Relaxed point defects in HfNbB2 (Cmcm)

Each is one defect in a periodic cell, named by the atoms that it adds and removes. Nearby atoms may have rearranged, and its site needn't be the most stable one. Unless it was free, the lattice is the bulk crystal's, which may come from another functional.

Cu in place of one Hf atom (B24CuHf11Nb12), relaxed in r2SCAN:
48
Lattice="-4.7444 -5.9076 5.3571 -4.7444 5.9076 5.3571 -4.7444 5.9076 -5.3571" pbc="T T T"
Cu -4.744 4.991 -4.018
B -4.744 2.943 -2.247
Nb -6.303 4.53 -1.357
Hf -7.908 7.118 -1.331
B -7.899 2.947 -0.463
B -4.744 2.919 -0.46
B -9.489 2.952 0.448
B -6.321 2.959 0.443
B -3.168 2.959 0.443
B -7.925 8.87 0.46
Hf -6.376 -1.216 1.339
Hf -3.113 -1.216 1.339
Nb -4.744 1.342 1.339
Nb -7.91 1.366 1.339
Nb -1.578 1.366 1.339
Hf -7.913 4.672 1.339
Hf -4.744 4.678 1.339
Nb -9.489 7.222 1.339
Nb -6.331 7.278 1.339
B -9.489 2.952 2.231
B -6.321 2.959 2.235
B -3.168 2.959 2.235
B -11.053 8.87 2.219
B -7.925 8.87 2.219
B -6.332 -2.972 3.122
B -3.157 -2.972 3.122
B -11.079 2.947 3.141
B -7.899 2.947 3.141
B -4.744 2.919 3.138
Nb -7.93 -1.378 4
Nb -4.744 -1.376 4.015
Hf -9.489 1.217 4.018
Hf -6.325 1.211 4.026
Nb -12.675 4.53 4.036
Nb -9.489 4.532 4.021
Nb -6.303 4.53 4.036
Hf -11.07 7.118 4.01
Hf -7.908 7.118 4.01
B -6.334 -2.961 4.894
B -11.077 2.936 4.914
B -7.901 2.936 4.914
B -4.744 2.943 4.925
B -9.489 2.974 5.815
B -6.308 2.963 5.817
Hf -6.321 -1.235 6.696
Nb -7.902 1.37 6.696
B -9.489 2.974 7.578
Hf -9.489 1.217 9.375

Cu in place of one Nb atom (B24CuHf12Nb11), relaxed in r2SCAN:
48
Lattice="-4.7444 -5.9076 5.3571 -4.7444 5.9076 5.3571 -4.7444 5.9076 -5.3571" pbc="T T T"
Hf -4.739 4.718 -4.016
B -4.739 2.961 -2.233
Nb -6.308 4.548 -1.338
Hf -7.914 7.137 -1.318
B -7.892 2.945 -0.459
B -4.739 2.948 -0.462
B -6.316 2.961 0.448
B -3.163 2.961 0.448
B -9.484 2.982 0.45
B -7.904 8.874 0.457
Hf -6.328 -1.224 1.341
Hf -3.151 -1.224 1.341
Nb -7.911 1.377 1.341
Nb -4.739 1.371 1.341
Nb -1.568 1.377 1.341
Hf -7.908 4.689 1.341
Hf -4.739 4.7 1.341
Cu -9.483 7.158 1.34
Nb -6.374 7.287 1.341
B -9.484 2.982 2.232
B -6.316 2.961 2.234
B -3.163 2.961 2.234
B -11.063 8.874 2.226
B -7.904 8.874 2.226
B -6.325 -2.944 3.131
B -3.154 -2.944 3.131
B -11.075 2.945 3.142
B -7.892 2.945 3.142
B -4.739 2.948 3.145
Nb -7.915 -1.359 4.018
Nb -4.739 -1.384 3.997
Hf -9.484 1.23 4.015
Hf -6.309 1.229 4.039
Nb -12.66 4.548 4.021
Nb -9.484 4.523 4.042
Nb -6.308 4.548 4.021
Hf -11.053 7.137 4.001
Hf -7.914 7.137 4.001
B -6.331 -2.962 4.898
B -11.069 2.963 4.908
B -7.898 2.964 4.908
B -4.739 2.96 4.916
B -9.484 2.942 5.82
B -6.319 2.966 5.814
Hf -6.314 -1.218 6.698
Nb -7.849 1.379 6.698
B -9.484 2.942 7.576
Hf -9.484 1.23 9.381

Cu in place of one B atom (B23CuHf12Nb12), relaxed in r2SCAN:
48
Lattice="-4.7444 -5.9076 5.3571 -4.7444 5.9076 5.3571 -4.7444 5.9076 -5.3571" pbc="T T T"
Hf -4.739 4.703 -4.029
B -4.74 2.948 -2.234
Nb -6.31 4.55 -1.357
Hf -7.907 7.133 -1.33
B -7.776 2.954 -0.504
B -4.739 2.951 -0.453
Cu -9.484 2.981 0.44
B -6.295 2.966 0.444
B -3.183 2.966 0.444
B -7.908 8.875 0.454
Hf -6.321 -1.222 1.339
Hf -3.157 -1.222 1.339
Nb -4.739 1.373 1.343
Hf -4.739 4.683 1.337
Nb -9.483 7.273 1.332
Nb -6.322 7.279 1.343
Nb -7.85 1.33 1.379
Nb -1.628 1.33 1.379
Hf -7.855 4.73 1.361
B -6.323 2.968 2.229
B -3.155 2.968 2.229
B -11.058 8.874 2.214
B -7.91 8.875 2.214
B -9.483 2.939 2.372
B -6.34 -2.957 3.115
B -3.138 -2.958 3.116
B -4.739 2.95 3.135
B -11.071 2.943 3.158
B -7.896 2.943 3.158
Nb -4.741 -1.31 3.944
Nb -7.913 -1.357 4
Hf -9.484 1.216 4.047
Hf -6.316 1.226 4.027
Nb -12.65 4.542 4.026
Nb -9.484 4.535 4.033
Nb -6.318 4.541 4.026
Hf -11.053 7.125 4.013
Hf -7.914 7.125 4.012
B -6.446 -2.954 4.853
B -11.075 2.944 4.919
B -7.892 2.943 4.919
B -4.739 2.946 4.908
B -9.484 2.962 5.817
B -6.315 2.967 5.811
Hf -6.368 -1.178 6.718
Nb -7.901 1.372 6.701
B -9.484 2.965 7.591
Hf -9.484 1.188 9.329
